Relaxed structures: Si0.0625Ge0.9375/Si0.40625Ge0.59375 on Si0.375Ge0.625(001)

Each layer is strained to the substrate's lattice, and an alloy is one quasirandom cell.

Bulk Si0.0625Ge0.9375, strained in its (001) plane (Si0.0625Ge0.9375), relaxed in r2SCAN+rVV10:
{"group": "C2", "cell": {"a": 11.136, "b": 11.136, "c": 11.372, "beta": 90.0}, "sites": [["Ge", "2a", 0, 0.0034, 0], ["Ge", "2a", 0, 0.5, 0], ["Ge", "2b", 0, 0, 0.5], ["Ge", "2b", 0, 0.4994, 0.5], ["Ge", "4c", 0.0003, 0.7503, 0.7504], ["Ge", "4c", 0.0017, 0.2483, 0.752], ["Ge", "4c", 0.1244, 0.1251, 0.3745], ["Ge", "4c", 0.1249, 0.3744, 0.6256], ["Ge", "4c", 0.1249, 0.8755, 0.1245], ["Ge", "4c", 0.1251, 0.3744, 0.1245], ["Ge", "4c", 0.1251, 0.8756, 0.6255], ["Ge", "4c", 0.1255, 0.6251, 0.8755], ["Ge", "4c", 0.1256, 0.6249, 0.3745], ["Ge", "4c", 0.248, 0.0014, 0.7526], ["Ge", "4c", 0.2483, 0.2484, 0.998], ["Ge", "4c", 0.2497, 0.2503, 0.4995], ["Ge", "4c", 0.25, 0, 0.2501], ["Si", "4c", 0.1245, 0.125, 0.8756]]}

Bulk Si0.40625Ge0.59375, strained in its (001) plane (19 Ge and 13 Si atoms), relaxed in r2SCAN+rVV10:
32
Lattice="7.8743 0 0 0 7.8743 0 0 0 11.0864" pbc="T T T"
Si 3.94 3.934 0.635
Si 0.025 0 0.706
Si 3.913 0.004 0.661
Ge 7.869 3.938 0.681
Ge 5.895 0.026 2.046
Ge 2.005 3.946 2.045
Si 1.98 7.867 2.024
Ge 5.866 3.91 2.069
Ge 1.976 1.935 3.425
Ge 2.003 5.942 3.447
Si 5.897 1.963 3.453
Ge 5.874 5.91 3.477
Ge 3.96 1.955 4.839
Ge 7.851 1.96 4.835
Ge 0.014 5.914 4.859
Si 3.926 5.917 4.861
Ge 3.91 3.959 6.234
Ge 7.871 0.004 6.3
Ge 0.027 3.932 6.27
Ge 3.94 7.85 6.264
Si 1.985 0.024 7.648
Si 1.981 3.912 7.653
Ge 5.894 3.967 7.66
Si 5.889 7.847 7.655
Ge 5.871 1.935 9.026
Si 2.004 1.964 8.998
Ge 1.998 5.909 9.002
Si 5.875 5.939 9.031
Ge 0.035 1.935 10.381
Si 3.906 1.962 10.403
Si 3.956 5.914 10.408
Ge 7.852 5.941 10.387

A superlattice of the two layers (74 Ge and 22 Si atoms), relaxed in r2SCAN:
96
Lattice="7.8743 0 0 0 7.8743 0 0 0 33.6879" pbc="T T T"
Ge 0.023 0.004 0.737
Ge 0.002 3.933 0.702
Ge 3.935 3.956 0.685
Ge 3.913 7.854 0.73
Si 1.969 0.001 2.13
Ge 1.972 3.935 2.124
Ge 5.902 3.941 2.123
Ge 5.904 7.87 2.138
Ge 1.97 1.942 3.528
Ge 1.968 5.932 3.527
Ge 5.904 1.971 3.55
Ge 5.906 5.903 3.559
Ge 0.005 1.966 4.966
Ge 3.932 1.965 4.969
Ge 0.006 5.909 4.978
Ge 3.93 5.909 4.971
Ge 0.001 0.008 6.405
Ge 3.937 0.001 6.398
Ge 0.005 3.93 6.401
Ge 3.932 3.936 6.393
Ge 1.973 0.006 7.829
Ge 5.902 0.006 7.827
Ge 1.973 3.931 7.829
Ge 5.902 3.932 7.827
Ge 1.969 5.905 9.243
Ge 5.906 5.91 9.247
Ge 1.997 1.969 9.269
Ge 5.879 1.965 9.273
Ge 0.004 1.964 10.673
Si 3.934 1.966 10.67
Ge 0.004 5.91 10.672
Ge 3.934 5.909 10.67
Ge 0.028 0 12.11
Ge 3.909 0.028 12.079
Ge -0.001 3.937 12.091
Ge 3.938 3.909 12.065
Si 1.978 0.003 13.496
Ge 5.897 0.005 13.494
Ge 1.975 3.933 13.504
Ge 5.9 3.932 13.511
Ge 1.972 1.936 14.902
Ge 5.904 1.957 14.934
Ge 1.979 5.937 14.898
Ge 5.895 5.916 14.921
Ge 0.01 1.934 16.343
Ge 0.004 5.94 16.33
Ge 3.928 1.959 16.356
Ge 3.933 5.915 16.362
Si 3.918 0.003 17.744
Ge 0 3.941 17.723
Si 3.934 3.934 17.714
Si 0.02 7.87 17.748
Ge 5.903 0.019 19.108
Ge 1.999 3.942 19.109
Ge 5.873 3.917 19.124
Si 1.971 7.871 19.076
Ge 1.971 1.932 20.485
Si 5.902 1.964 20.506
Ge 2 5.945 20.502
Ge 5.877 5.91 20.541
Ge 3.962 1.956 21.893
Ge 7.849 1.96 21.896
Ge 0.015 5.914 21.921
Si 3.924 5.917 21.917
Ge 0.028 3.932 23.33
Ge 3.909 3.959 23.29
Ge 3.94 7.85 23.32
Ge 7.87 0.005 23.361
Si 1.985 0.025 24.706
Si 1.982 3.911 24.71
Ge 5.893 3.968 24.717
Si 5.888 7.846 24.713
Ge 5.871 1.935 26.081
Si 2.005 1.965 26.053
Ge 1.999 5.909 26.058
Si 5.874 5.94 26.087
Ge 0.035 1.934 27.435
Ge 7.851 5.941 27.443
Si 3.905 1.962 27.457
Si 3.957 5.914 27.461
Si 0.026 0.001 28.847
Si 3.911 0.004 28.796
Si 3.942 3.934 28.771
Ge 7.867 3.937 28.822
Ge 5.893 0.027 30.177
Ge 2.009 3.949 30.178
Ge 5.863 3.91 30.212
Si 1.982 7.865 30.163
Ge 1.978 1.939 31.552
Si 5.896 1.956 31.591
Ge 2.01 5.938 31.588
Ge 5.868 5.918 31.611
Ge 3.954 1.952 32.98
Ge 7.857 1.958 32.964
Ge 0.009 5.916 32.986
Si 3.931 5.921 33.008
